Relaxed crystal structures

YFe4Ge2 (Pnnm), relaxed in PBE:
{"group": "Pnnm", "cell": {"a": 6.956, "b": 7.534, "c": 3.89}, "sites": [["Y", "2a", 0, 0, 0], ["Fe", "4g", 0.1443, 0.3981, 0], ["Fe", "4g", 0.4267, 0.1464, 0], ["Ge", "4g", 0.2677, 0.7031, 0]]}

LiFeGe (Pmmn), relaxed in r2SCAN:
{"group": "Pmmn", "origin": 2, "cell": {"a": 2.928, "b": 4.003, "c": 7.358}, "sites": [["Li", "2a", 0.25, 0.25, 0.1168], ["Fe", "2b", 0.25, 0.75, 0.5415], ["Ge", "2a", 0.25, 0.25, 0.7442]]}

Mn2Fe2Ge (Cmcm), relaxed in r2SCAN:
{"group": "Cmcm", "cell": {"a": 3.778, "b": 17.689, "c": 3.784}, "sites": [["Ge", "4c", 0, 0.3471, 0.25], ["Fe", "4c", 0, 0.1543, 0.25], ["Fe", "4c", 0, 0.7499, 0.25], ["Mn", "4c", 0, 0.9474, 0.25], ["Mn", "4c", 0, 0.5524, 0.25]]}

Mn2Fe2Ge (P4/nmm), relaxed in r2SCAN:
{"group": "P4/nmm", "origin": 2, "cell": {"a": 3.048, "c": 14.221}, "sites": [["Mn", "2c", 0.25, 0.25, 0.0494], ["Fe", "2c", 0.25, 0.25, 0.8462], ["Fe", "2c", 0.25, 0.25, 0.2414], ["Ge", "2c", 0.25, 0.25, 0.6631], ["Mn", "2c", 0.25, 0.25, 0.4438]]}
